Relaxed surfaces of Si16OC15 (Pm)

Miller indices refer to the conventional cell with roughly a = 5.3 Å, b = 6.1 Å, c = 10.1 Å, beta = 90.0°. A slab's termination, or an adsorbate's site, needn't be the most stable one. Unless it was free, the lattice is the bulk crystal's, which may come from another functional.

A (100) slab (30 C, 2 O and 32 Si atoms), relaxed in r2SCAN with the first 32 atoms held:
64
Lattice="6.1166 0 0 0 10.1747 0 0 0 23.2532" pbc="T T F"
Si 1.53 0.168 9.989
Si 4.586 0.168 9.989
C 1.534 7.167 10.037
C 4.582 7.167 10.037
C 1.563 2.074 10.068
C 4.553 2.074 10.068
Si 1.541 5.27 10.093
Si 4.576 5.27 10.093
Si 0 2.661 10.852
Si 0 7.794 10.905
Si 3.058 7.843 10.93
C 0 9.658 10.85
C 3.058 9.749 10.908
Si 3.058 2.747 10.996
C 0 4.586 11.008
C 3.058 4.655 11.005
O 0 1.713 12.245
Si 0 0.089 12.603
Si 3.058 0.275 12.701
C 0 7.237 12.715
C 3.058 7.267 12.717
C 3.058 2.194 12.785
Si 0 5.319 12.78
Si 3.058 5.374 12.771
Si 1.53 7.886 13.618
Si 4.586 7.886 13.618
C 1.523 9.807 13.588
C 4.594 9.807 13.588
Si 1.51 2.924 13.742
Si 4.606 2.924 13.742
C 1.554 4.795 13.7
C 4.563 4.795 13.7
Si 0 10.131 7.04
C 3.058 2.002 7.461
C 0 7.102 7.486
C 3.058 7.08 7.486
Si 3.058 0.259 7.623
Si 0 5.383 7.64
Si 3.058 5.362 7.634
O 0 2.15 7.693
C 1.523 4.544 8.25
C 4.594 4.544 8.25
Si 1.537 7.773 8.201
Si 4.58 7.773 8.201
C 1.508 9.678 8.2
C 4.608 9.678 8.2
Si 1.549 2.662 8.269
Si 4.567 2.662 8.269
Si 1.526 0.236 15.451
Si 4.591 0.236 15.451
C 1.555 2.127 15.503
C 4.562 2.127 15.503
C 1.524 7.224 15.457
C 4.592 7.224 15.457
Si 1.538 5.338 15.55
Si 4.579 5.338 15.55
Si 0 2.96 15.978
Si 0 8.043 16.058
Si 3.058 8.03 16.051
C 3.058 9.748 16.149
Si 3.058 2.953 16.157
C 0 4.672 16.247
C 0 9.761 16.175
C 3.058 4.699 16.286

A (001) slab (30 C, 2 O and 32 Si atoms), relaxed in r2SCAN with the first 32 atoms held:
64
Lattice="5.3861 0 0 0 6.1166 0 0 0 32.6171" pbc="T T F"
C 0.13 0 12.372
C 2.838 1.534 12.364
C 0.133 3.058 12.402
C 2.838 4.582 12.364
Si 3.719 0 12.971
Si 1.048 1.53 13
Si 3.746 3.058 13.019
Si 1.048 4.586 13
C 3.708 0 14.835
C 1.062 1.523 14.922
C 3.767 3.058 14.924
C 1.062 4.594 14.922
Si 0.087 0 15.401
Si 2.862 1.53 15.539
Si 2.862 4.586 15.539
Si 0.19 3.058 15.585
O 5.152 0 17.032
C 2.984 1.563 17.443
C 2.984 4.553 17.443
C 0.317 3.058 17.501
Si 3.781 0 18.011
Si 3.927 3.058 18.095
Si 1.291 1.51 18.209
Si 1.291 4.606 18.209
C 3.982 0 19.933
C 3.979 3.058 20.002
C 1.291 1.554 20.081
C 1.291 4.563 20.081
Si 0.383 0 20.625
Si 3.081 1.541 20.638
Si 3.081 4.576 20.638
Si 0.376 3.058 20.681
C 2.82 1.49 7.462
C 0.135 3.058 7.456
C 2.82 4.626 7.462
O 0.131 0 7.58
Si 3.707 3.058 7.794
Si 3.694 0 7.98
Si 1.062 1.559 7.951
Si 1.062 4.558 7.951
C 3.769 0 9.881
C 1.039 1.515 9.869
C 3.741 3.058 9.855
C 1.039 4.602 9.869
Si 2.839 1.53 10.442
Si 2.839 4.587 10.442
Si 0.148 0 10.484
Si 0.138 3.058 10.455
C 0.362 0 22.509
C 3.072 1.538 22.549
C 3.072 4.579 22.549
C 0.349 3.058 22.577
Si 3.96 0 23.135
Si 1.276 1.538 23.149
Si 1.276 4.579 23.149
Si 3.964 3.058 23.275
C 3.967 0 25.033
C 1.266 1.53 25.059
C 1.266 4.586 25.059
C 3.945 3.058 25.231
Si 0.357 0 25.257
Si 3.024 1.471 25.805
Si 3.024 4.646 25.805
Si 0.407 3.058 25.887

A (120) slab (60 C, 4 O and 64 Si atoms), relaxed in r2SCAN with the first 64 atoms held:
128
Lattice="10.1747 0 0 0.2446 12.3852 0 0 0 22.6705" pbc="T T F"
Si 2.538 0.017 9.52
C 9.536 0.016 9.519
Si 7.672 0.063 9.546
C 9.685 3.148 9.547
C 9.749 6.258 9.548
C 9.807 9.347 9.536
C 4.464 0.153 9.597
Si 7.763 3.178 9.556
Si 2.801 3.276 9.634
C 4.673 3.261 9.576
Si 2.747 6.335 9.591
C 4.655 6.342 9.595
Si 7.843 6.278 9.559
C 4.795 9.429 9.618
Si 7.886 9.369 9.557
Si 2.924 9.488 9.601
O 1.59 1.228 10.208
Si 10.142 1.539 10.385
C 7.114 1.637 10.44
Si 0.168 4.705 10.423
C 7.167 4.749 10.443
C 2.074 4.789 10.433
Si 0.275 7.818 10.433
C 7.267 7.831 10.441
Si 0.291 10.896 10.425
Si 5.197 1.693 10.472
Si 5.27 4.8 10.465
C 2.194 7.891 10.475
Si 5.374 7.879 10.468
C 2.196 10.948 10.492
C 7.29 10.936 10.452
Si 5.392 10.981 10.485
C 9.685 1.644 12.195
Si 7.763 1.666 12.217
Si 2.661 4.699 12.179
Si 7.794 4.745 12.205
C 9.658 4.698 12.179
C 9.807 7.83 12.207
C 4.795 7.943 12.235
Si 7.886 7.86 12.215
C 9.871 10.941 12.207
Si 7.966 10.96 12.218
C 4.673 1.726 12.278
Si 2.801 1.785 12.261
C 4.586 4.835 12.257
Si 2.924 7.959 12.294
Si 2.869 11.017 12.251
C 4.777 11.025 12.255
O 1.713 5.91 12.867
Si 10.264 6.222 13.044
Si 0.153 0.115 13.093
C 7.145 0.128 13.1
C 2.072 0.188 13.134
Si 5.252 0.176 13.127
Si 0.168 3.194 13.084
C 7.167 3.233 13.111
Si 5.27 3.278 13.144
C 7.237 6.319 13.099
Si 5.319 6.376 13.131
Si 0.291 9.387 13.082
C 7.29 9.431 13.102
C 2.196 9.472 13.092
Si 5.392 9.482 13.124
C 2.074 3.245 13.151
O 1.833 9.268 6.777
C 9.679 10.915 6.945
C 4.438 1.647 7.037
C 9.542 1.612 7.005
C 9.608 4.709 7.014
C 4.514 4.758 7.034
C 9.613 7.771 6.952
C 4.593 10.898 7.004
Si 7.81 1.618 7.123
Si 7.876 4.721 7.124
Si 7.894 7.805 7.122
Si 2.801 7.864 7.124
C 4.525 7.881 7.061
Si 7.953 10.92 7.11
Si 2.712 1.585 7.155
Si 2.778 4.727 7.159
Si 2.884 10.689 7.405
Si 10.248 9.332 7.547
Si 10.148 0.042 7.692
Si 5.025 0.065 7.713
C 6.941 0.084 7.728
Si 0.069 3.151 7.72
Si 5.157 3.201 7.715
C 7.054 3.182 7.721
C 7.083 6.279 7.738
Si 10.282 6.254 7.71
C 7.166 9.373 7.735
C 2.114 12.373 7.719
C 1.972 3.16 7.817
C 2 6.331 7.757
Si 5.175 6.299 7.751
Si 5.275 9.405 7.753
C 9.816 9.443 14.847
Si 2.651 0.147 14.921
Si 7.756 0.138 14.925
C 9.654 0.106 14.891
Si 7.785 3.225 14.946
C 9.694 3.224 14.919
Si 7.835 6.316 14.945
C 9.742 6.315 14.892
Si 7.933 9.414 14.909
Si 2.81 9.457 14.879
C 4.536 0.152 14.959
Si 2.688 3.219 15.012
C 4.584 3.254 14.971
C 4.663 6.353 15.014
C 4.699 9.464 14.953
Si 2.863 6.373 15.436
Si 0.268 1.637 15.512
Si 0.328 4.78 15.508
O 2.354 10.997 15.481
Si 5.379 1.693 15.551
C 7.109 1.682 15.65
Si 5.442 4.775 15.613
Si 0.313 7.901 15.59
C 2.098 7.947 15.637
Si 5.499 7.916 15.603
C 7.232 7.887 15.635
Si 5.582 10.989 15.556
C 7.313 10.975 15.635
C 1.999 1.647 15.707
C 2.069 4.796 15.745
C 7.175 4.777 15.661
Si 10.249 10.94 16.045

A (010) slab (30 C, 2 O and 32 Si atoms), relaxed in r2SCAN with the first 31 atoms held:
64
Lattice="5.3861 0 0 -0.231 10.1721 0 0 0 24.443" pbc="T T F"
Si 2.631 0.014 9.936
C 0.831 0.631 9.944
Si 0.817 2.553 9.936
C 2.607 3.19 9.932
Si 2.619 5.088 9.926
C 0.829 5.645 9.913
C 2.522 8.283 9.903
Si 5.242 0.152 11.466
C 3.477 0.718 11.466
Si 3.488 2.582 11.466
C 5.285 3.181 11.466
Si -0.079 5.1 11.466
C 3.52 5.792 11.466
Si 3.319 7.714 11.466
O 4.69 8.693 11.466
Si 2.631 0.014 12.997
C 0.831 0.631 12.989
Si 0.817 2.553 12.997
C 2.607 3.19 13.001
Si 2.619 5.088 13.007
C 0.829 5.645 13.02
Si 0.829 7.516 12.977
C 2.522 8.283 13.03
C 3.536 0.629 14.525
Si 3.515 2.534 14.525
C 5.288 3.151 14.525
Si -0.086 5.045 14.525
C 3.517 5.723 14.525
Si 3.465 7.63 14.525
C -0.145 8.224 14.525
Si 5.114 10.14 14.525
C 0.905 0.679 6.943
C 2.571 3.251 6.92
C 0.826 5.791 6.924
C 2.496 8.345 6.938
Si 1.003 2.422 7.084
Si 2.407 4.987 7.097
Si 0.922 7.529 7.137
Si 2.273 10.068 7.097
Si 3.518 2.553 8.349
Si -0.096 5.074 8.335
C 3.577 0.655 8.393
C 5.277 3.177 8.366
C 3.52 5.741 8.377
Si 3.455 7.643 8.355
Si 5.123 10.162 8.379
C -0.177 8.257 8.476
Si 0.829 7.515 10.007
Si 0.77 7.602 16.033
Si 2.674 0.048 16.111
C 0.879 0.608 16.058
Si 0.828 2.504 16.079
C 2.584 3.184 16.071
Si 2.606 5.073 16.106
C 0.835 5.729 16.084
C 2.504 8.292 16.101
Si 3.626 7.496 17.299
O 5.151 8.144 17.316
Si 3.636 2.427 17.43
Si 5.145 4.952 17.387
C 3.679 0.688 17.472
C 5.263 3.22 17.51
C 3.56 5.783 17.541
Si 0.089 0.34 17.873
